Relaxed structures from a DFT study of P(OEt)3 adsorbed on α-cristobalite SiO2(101) with 4.9 single silanols per nm²

They can include metastable forms and reference structures, such as a clean host or a free molecule. Learned potentials proposed many of the starting structures, and made any amorphous part.

A slab (C6H31O67PSi32), relaxed in r2SCAN+rVV10 with the first 40 atoms held:
137
Lattice="12.8567 0 0 -2.0524 12.6918 0 0 0 32" pbc="T T F"
H 7.08 2.814 5
H 3.353 5.987 5
H -0.375 9.16 5
H 8.755 12.333 5
H 1.73 0.184 5.474
H 10.859 3.357 5.474
H 7.132 6.53 5.474
H 3.405 9.703 5.474
O 5.86 1.102 6.332
O 2.133 4.275 6.332
O 11.262 7.448 6.332
O 7.535 10.621 6.332
Si 6.589 2.542 6.355
Si 2.862 5.715 6.355
Si -0.866 8.888 6.355
Si 8.264 12.061 6.355
Si 2.254 0.294 6.843
O 9.267 0.518 6.773
Si 11.383 3.467 6.843
O 5.539 3.691 6.773
Si 7.656 6.64 6.843
O 1.812 6.864 6.773
Si 3.929 9.813 6.843
O 10.941 10.037 6.773
O 0 2.816 6.898
O 9.129 5.989 6.898
O 5.402 9.162 6.898
O 1.675 12.335 6.898
Si 5.232 0.017 7.345
O 2.383 1.84 7.29
Si 1.505 3.19 7.345
O 11.512 5.013 7.29
Si 10.634 6.363 7.345
O 7.785 8.186 7.29
Si 6.907 9.536 7.345
O 4.058 11.358 7.29
O 7.806 2.577 7.414
O 4.078 5.75 7.414
O 0.351 8.923 7.414
O 9.48 12.096 7.414
Si 10.775 11.239 7.846
Si 9.106 1.718 7.85
O 10.407 2.675 7.864
Si 5.378 4.894 7.854
O 6.681 5.846 7.864
Si 1.648 8.067 7.857
O 2.955 9.017 7.864
O -0.773 12.188 7.865
O 5.283 0.633 8.834
O 1.547 3.816 8.832
O 10.64 6.996 8.831
O 6.947 10.16 8.827
O 8.924 1.128 9.342
O 10.53 10.674 9.335
O 5.181 4.34 9.36
O 1.433 7.53 9.366
O 0.082 2.122 10.207
Si 4.634 0.375 10.282
Si 0.877 3.533 10.267
O 9.21 5.336 10.275
Si 9.997 6.753 10.29
O 5.485 8.516 10.275
Si 6.295 9.921 10.277
O 1.793 11.652 10.268
O 3.604 1.583 10.591
O -0.135 4.737 10.62
O 5.285 11.139 10.589
O 8.992 7.959 10.657
Si 11.076 10.848 10.845
Si 9.408 1.336 10.873
Si 5.663 4.531 10.894
Si 1.925 7.691 10.902
O -0.314 10.193 10.953
O 10.881 0.718 11.118
O 7.13 3.904 11.118
O 3.404 7.073 11.067
O 9.518 2.904 11.241
Si 12.429 1.085 11.349
O 5.761 6.084 11.328
O -1.626 12.409 11.256
O 5.778 0.39 11.425
O 2.016 3.488 11.416
Si 8.676 4.277 11.385
O 11.182 6.74 11.389
Si 4.936 7.471 11.39
O 2.029 9.237 11.377
O 7.453 9.929 11.4
Si 1.189 10.617 11.365
O 8.372 0.557 11.834
Si 3.383 2.688 11.754
O 4.616 3.729 11.839
Si -0.367 5.868 11.758
O 0.907 6.86 11.846
Si 8.788 9.1 11.799
O 10.06 10.094 11.842
Si 5.063 12.227 11.768
O -0.215 1.78 12.815
O 1.273 11.284 12.845
O 8.829 4.897 12.876
O 5.17 8.089 12.877
H 1.147 12.238 12.921
H 4.991 9.028 13.022
O 4.89 11.374 13.133
H 0.683 1.736 13.168
O 3.146 1.911 13.165
H -0.46 4.209 13.249
O -0.691 5.142 13.18
H 9.714 5.144 13.169
O 8.64 8.469 13.28
H 7.831 7.978 13.453
H 3.861 1.968 13.836
H 9.655 2.323 13.817
H 6.256 4.394 13.884
H 4.37 11.781 13.852
H 8.805 0.047 14.485
O 7.334 1.462 14.716
H 2.637 10.101 14.706
C 9.683 1.988 14.854
O 5.04 2.302 15.026
H 4.031 4.058 15.047
C 6.142 4.502 14.96
C 8.633 0.935 15.095
H 10.674 1.576 15.051
O 3.455 12.587 15.147
H 5.975 5.558 15.184
H 7.078 4.192 15.425
H 9.526 2.855 15.497
C 4.972 3.691 15.459
H 1.462 12.159 15.474
P 6.112 1.296 15.754
C 2.675 10.395 15.755
C 2.432 11.876 15.89
H 8.607 0.631 16.148
H 3.645 10.121 16.174
H 1.899 9.843 16.288
H 4.9 3.706 16.551
H 2.471 12.199 16.936

A slab (C6H31O67PSi32), relaxed in r2SCAN+rVV10 with the first 40 atoms held:
137
Lattice="12.8567 0 0 -2.0524 12.6918 0 0 0 32" pbc="T T F"
H 7.08 2.814 5
H 3.353 5.987 5
H -0.375 9.16 5
H 8.755 12.333 5
H 1.73 0.184 5.474
H 10.859 3.357 5.474
H 7.132 6.53 5.474
H 3.405 9.703 5.474
O 5.86 1.102 6.332
O 2.133 4.275 6.332
O 11.262 7.448 6.332
O 7.535 10.621 6.332
Si 6.589 2.542 6.355
Si 2.862 5.715 6.355
Si -0.866 8.888 6.355
Si 8.264 12.061 6.355
Si 2.254 0.294 6.843
O 9.267 0.518 6.773
Si 11.383 3.467 6.843
O 5.539 3.691 6.773
Si 7.656 6.64 6.843
O 1.812 6.864 6.773
Si 3.929 9.813 6.843
O 10.941 10.037 6.773
O 0 2.816 6.898
O 9.129 5.989 6.898
O 5.402 9.162 6.898
O 1.675 12.335 6.898
Si 5.232 0.017 7.345
O 2.383 1.84 7.29
Si 1.505 3.19 7.345
O 11.512 5.013 7.29
Si 10.634 6.363 7.345
O 7.785 8.186 7.29
Si 6.907 9.536 7.345
O 4.058 11.358 7.29
O 7.806 2.577 7.414
O 4.078 5.75 7.414
O 0.351 8.923 7.414
O 9.48 12.096 7.414
Si 9.101 1.721 7.838
Si 5.374 4.891 7.843
O 10.409 2.67 7.868
O 6.68 5.843 7.865
Si 1.653 8.064 7.854
O 2.954 9.021 7.863
Si 10.78 11.24 7.858
O -0.773 12.192 7.864
O 5.26 0.66 8.821
O 1.564 3.813 8.832
O 10.682 6.964 8.843
O 6.912 10.169 8.836
O 8.857 1.132 9.318
O 5.145 4.286 9.318
O 1.477 7.487 9.351
O 10.591 10.702 9.374
O 1.818 11.637 10.236
Si 4.629 0.375 10.273
O 0.182 2.115 10.259
Si 0.949 3.541 10.295
O 9.253 5.324 10.322
Si 10.074 6.716 10.314
O 5.568 8.457 10.288
Si 6.303 9.895 10.306
O -0.084 4.732 10.642
O 9.071 7.937 10.649
O 3.592 1.552 10.65
O 5.261 11.061 10.713
Si 9.424 1.313 10.814
Si 5.712 4.459 10.819
O 10.892 0.654 10.921
O 7.175 3.786 10.934
Si 1.996 7.667 10.877
Si -1.754 10.882 10.904
O 3.47 7.039 11.071
O -0.281 10.258 11.086
O 9.569 2.864 11.241
O 5.866 6.015 11.212
Si 12.387 1.104 11.34
Si 8.68 4.213 11.344
O 2.102 9.23 11.276
O 5.811 0.394 11.372
O 2.107 3.541 11.423
O 11.24 6.707 11.432
Si 5.015 7.382 11.375
O 7.502 9.929 11.396
Si 1.267 10.606 11.364
O -1.653 12.432 11.359
O 8.429 0.532 11.815
Si 3.438 2.693 11.795
O 4.702 3.701 11.825
Si -0.281 5.856 11.796
O 0.964 6.886 11.838
Si 8.818 9.07 11.77
Si 5.079 12.256 11.791
O 10.076 10.08 11.869
O 12.395 1.87 12.779
O 8.765 4.848 12.84
O 1.426 11.296 12.834
O 5.174 7.964 12.88
H -0.321 4.181 13.234
O -0.459 5.136 13.237
H 6.075 8.118 13.19
O 8.485 8.369 13.206
H 2.306 11.273 13.228
H 3.013 1.123 13.311
H 11.581 1.753 13.309
O 3.343 2.026 13.268
O 4.834 11.686 13.288
H 8.862 7.495 13.354
H 8.585 4.197 13.535
H 6.078 3.806 14.006
H 8.204 11.443 13.962
H 5.446 12.042 13.954
O 8.308 2.402 14.34
P 9.633 1.532 14.618
H 6.506 1.443 14.68
O 8.947 0.075 14.886
H 6.255 10.169 14.893
C 6.322 3.561 15.04
C 7.824 11.644 14.969
C 7.077 2.262 15.12
H 10.387 4.447 15.125
H 6.897 4.379 15.479
C 7.089 10.457 15.534
H 5.38 3.469 15.584
H 7.773 9.61 15.593
H 8.659 11.931 15.613
H 11.933 2.587 15.709
H 7.348 2.004 16.146
O 10.028 1.87 16.155
C 10.632 4.25 16.171
C 11.095 2.827 16.373
H 11.43 4.941 16.448
H 6.709 10.679 16.532
H 9.757 4.46 16.789
H 11.417 2.652 17.399

A slab (C6H31O67PSi32), relaxed in r2SCAN+rVV10 with the first 40 atoms held:
137
Lattice="12.8567 0 0 -2.0524 12.6918 0 0 0 32" pbc="T T F"
H 7.08 2.814 5
H 3.353 5.987 5
H -0.375 9.16 5
H 8.755 12.333 5
H 1.73 0.184 5.474
H 10.859 3.357 5.474
H 7.132 6.53 5.474
H 3.405 9.703 5.474
O 5.86 1.102 6.332
O 2.133 4.275 6.332
O 11.262 7.448 6.332
O 7.535 10.621 6.332
Si 6.589 2.542 6.355
Si 2.862 5.715 6.355
Si -0.866 8.888 6.355
Si 8.264 12.061 6.355
Si 2.254 0.294 6.843
O 9.267 0.518 6.773
Si 11.383 3.467 6.843
O 5.539 3.691 6.773
Si 7.656 6.64 6.843
O 1.812 6.864 6.773
Si 3.929 9.813 6.843
O 10.941 10.037 6.773
O 0 2.816 6.898
O 9.129 5.989 6.898
O 5.402 9.162 6.898
O 1.675 12.335 6.898
Si 5.232 0.017 7.345
O 2.383 1.84 7.29
Si 1.505 3.19 7.345
O 11.512 5.013 7.29
Si 10.634 6.363 7.345
O 7.785 8.186 7.29
Si 6.907 9.536 7.345
O 4.058 11.358 7.29
O 7.806 2.577 7.414
O 4.078 5.75 7.414
O 0.351 8.923 7.414
O 9.48 12.096 7.414
Si 9.108 1.72 7.85
Si 5.376 4.893 7.848
Si 10.777 11.235 7.85
O 10.407 2.678 7.864
O 6.682 5.844 7.865
Si 1.652 8.065 7.852
O 2.953 9.022 7.862
O -0.777 12.191 7.865
O 5.242 0.645 8.835
O 1.501 3.818 8.832
O 10.674 7.004 8.823
O 6.945 10.184 8.82
O 8.934 1.144 9.347
O 5.158 4.329 9.345
O 1.482 7.486 9.35
O 10.561 10.634 9.333
O 5.532 8.477 10.212
Si 4.578 0.414 10.288
O 0.066 2.2 10.333
Si 0.875 3.603 10.302
O 9.231 5.355 10.255
Si 10.029 6.765 10.275
Si 6.281 9.911 10.258
O 1.713 11.707 10.268
O 3.594 1.64 10.645
O -0.131 4.82 10.65
O 9.002 7.969 10.603
O 5.231 11.088 10.601
Si 9.411 1.341 10.883
Si 5.686 4.517 10.861
Si 1.977 7.721 10.875
Si 11.071 10.841 10.855
O 7.154 3.868 11.021
O 10.879 0.722 11.13
O 3.448 7.101 11.118
O -0.328 10.185 11.057
O 2.097 9.292 11.226
O -1.641 12.409 11.196
O 9.519 2.912 11.267
Si 8.68 4.293 11.339
O 5.828 6.075 11.268
O 5.744 0.374 11.414
Si 12.433 1.08 11.4
O 2.069 3.626 11.387
O 11.183 6.785 11.402
Si 4.997 7.457 11.359
O 7.434 9.944 11.393
Si 1.193 10.626 11.364
Si 8.761 9.088 11.747
Si 5.03 12.22 11.742
O 8.33 0.552 11.792
Si 3.384 2.775 11.79
Si -0.329 5.961 11.79
O 0.932 6.966 11.844
O 10.021 10.096 11.842
O 4.675 3.747 11.854
O 8.87 5.014 12.787
O 5.222 8.164 12.816
O -0.06 1.555 12.911
O 1.268 11.244 12.86
H 6.134 8.155 13.138
O 8.421 8.355 13.166
H 4.924 10.561 13.234
O 4.819 11.519 13.196
H 2.116 11.568 13.18
O 3.21 2.132 13.266
O -0.473 5.315 13.267
H 8.8 7.477 13.294
H 2.354 1.721 13.435
H 12.275 2.218 13.386
H 11.65 4.707 13.417
H 7.059 2.232 13.557
H 8.744 4.442 13.57
P 9.767 2.006 14.35
H 6.39 4.544 14.251
C 7.202 2.578 14.587
O 11.01 3.045 14.569
H 7.604 12.048 14.631
O 8.567 3.077 14.726
H 5.224 3.341 14.799
C 6.249 3.693 14.922
H 10.02 12.657 14.855
H 7.081 1.726 15.26
H 0.512 3.983 15.335
H 9.696 11.102 15.626
C 8.004 12.413 15.582
O 9.737 1.134 15.715
H 11.018 4.742 15.746
C 9.491 12.173 15.679
C 11.304 3.693 15.85
H 6.391 4.029 15.95
C -0.082 3.538 16.134
H 0.181 2.483 16.231
H 7.46 11.926 16.392
H 10.684 3.23 16.618
H 9.883 12.555 16.623
H 0.168 4.043 17.069

A slab (C6H31O67PSi32), relaxed in r2SCAN+rVV10 with the first 40 atoms held:
137
Lattice="12.8567 0 0 -2.0524 12.6918 0 0 0 32" pbc="T T F"
H 7.08 2.814 5
H 3.353 5.987 5
H -0.375 9.16 5
H 8.755 12.333 5
H 1.73 0.184 5.474
H 10.859 3.357 5.474
H 7.132 6.53 5.474
H 3.405 9.703 5.474
O 5.86 1.102 6.332
O 2.133 4.275 6.332
O 11.262 7.448 6.332
O 7.535 10.621 6.332
Si 6.589 2.542 6.355
Si 2.862 5.715 6.355
Si -0.866 8.888 6.355
Si 8.264 12.061 6.355
Si 2.254 0.294 6.843
O 9.267 0.518 6.773
Si 11.383 3.467 6.843
O 5.539 3.691 6.773
Si 7.656 6.64 6.843
O 1.812 6.864 6.773
Si 3.929 9.813 6.843
O 10.941 10.037 6.773
O 0 2.816 6.898
O 9.129 5.989 6.898
O 5.402 9.162 6.898
O 1.675 12.335 6.898
Si 5.232 0.017 7.345
O 2.383 1.84 7.29
Si 1.505 3.19 7.345
O 11.512 5.013 7.29
Si 10.634 6.363 7.345
O 7.785 8.186 7.29
Si 6.907 9.536 7.345
O 4.058 11.358 7.29
O 7.806 2.577 7.414
O 4.078 5.75 7.414
O 0.351 8.923 7.414
O 9.48 12.096 7.414
Si 10.774 11.238 7.849
Si 9.107 1.72 7.852
O 10.408 2.676 7.863
Si 5.377 4.892 7.855
O 6.681 5.845 7.864
Si 1.651 8.066 7.859
O 2.955 9.019 7.863
O -0.775 12.186 7.866
O 5.278 0.64 8.831
O 1.533 3.82 8.828
O 10.665 7 8.825
O 6.924 10.173 8.827
O 10.511 10.671 9.338
O 8.925 1.154 9.354
O 5.179 4.327 9.358
O 1.463 7.521 9.37
O 0.094 2.121 10.228
O 9.19 5.319 10.206
O 5.485 8.487 10.234
O 1.729 11.669 10.202
Si 4.603 0.373 10.269
Si 0.866 3.547 10.265
Si 9.98 6.732 10.253
Si 6.261 9.912 10.27
O 3.59 1.592 10.587
O -0.167 4.742 10.603
O 8.958 7.933 10.59
O 5.239 11.107 10.626
Si 9.386 1.361 10.893
Si 5.642 4.519 10.899
Si 1.91 7.716 10.919
Si 11.029 10.838 10.86
O -0.357 10.2 10.983
O 10.859 0.754 11.148
O 7.121 3.922 11.137
O 3.39 7.121 11.158
O 9.502 2.926 11.283
O 5.741 6.079 11.305
O 1.997 9.275 11.34
Si 1.154 10.656 11.334
O -1.694 12.393 11.282
O 5.741 0.36 11.416
Si 12.413 1.099 11.376
O 2.021 3.56 11.399
Si 8.666 4.303 11.363
O 11.129 6.731 11.393
Si 4.941 7.479 11.389
O 7.428 9.921 11.391
Si 3.346 2.693 11.747
Si -0.4 5.873 11.74
Si 8.739 9.048 11.745
O 8.325 0.585 11.826
O 4.602 3.711 11.841
O 0.855 6.884 11.823
O 10.014 10.039 11.839
Si 5.039 12.23 11.784
O 1.267 11.444 12.748
O -0.202 1.804 12.83
O 8.889 5.031 12.811
O 5.181 8.19 12.838
O 3.02 1.931 13.15
H 6.099 8.227 13.142
H 3.297 1.005 13.202
H 0.709 1.769 13.155
H -0.447 4.22 13.246
H 9.792 4.987 13.155
O -0.736 5.137 13.159
H 8.658 7.37 13.221
O 8.414 8.303 13.159
O 4.906 11.535 13.241
H 3.07 5.516 13.331
H 4.784 10.579 13.27
H 1.602 10.879 13.493
H -0.296 8.43 13.864
H 1.62 5.395 14.334
O 2.528 7.909 14.272
C 2.703 5.52 14.357
H 11.022 8.556 14.722
C -0.766 8.363 14.848
H 3.145 4.673 14.885
P 2.279 9.35 14.901
C 3.074 6.807 15.047
H 4.154 6.947 15.092
H -0.632 7.345 15.217
H -0.266 10.387 15.408
C -0.176 9.372 15.809
O 3.634 9.519 15.762
H 5.881 10.954 15.81
H 3.489 11.594 15.79
H 2.668 6.854 16.06
O 1.216 9.107 16.11
C 3.836 10.78 16.438
C 5.306 10.924 16.735
H -0.68 9.342 16.774
H 5.656 10.092 17.346
H 5.484 11.853 17.28
H 3.235 10.779 17.351

The free adsorbate (C6H15O3P), relaxed in r2SCAN+rVV10:
25
C6H15O3P
P -0.251 0.034 0.616
C -0.653 3.276 -0.58
C -1.482 2.331 0.26
O -1.313 0.972 -0.178
H -0.919 3.181 -1.633
H 0.409 3.055 -0.475
H -0.83 4.307 -0.268
H -2.548 2.548 0.164
H -1.215 2.41 1.321
C -1.7 -3.542 0.203
C -1.806 -2.073 0.528
O -0.667 -1.4 -0.031
H -1.657 -3.691 -0.876
H -0.801 -3.97 0.647
H -2.568 -4.077 0.592
H -2.712 -1.636 0.097
H -1.834 -1.91 1.612
C 3.44 0.382 -0.524
C 2.27 -0.378 0.05
O 1.061 0.31 -0.308
H 4.374 -0.135 -0.296
H 3.49 1.388 -0.106
H 3.346 0.463 -1.608
H 2.345 -0.448 1.142
H 2.222 -1.394 -0.351
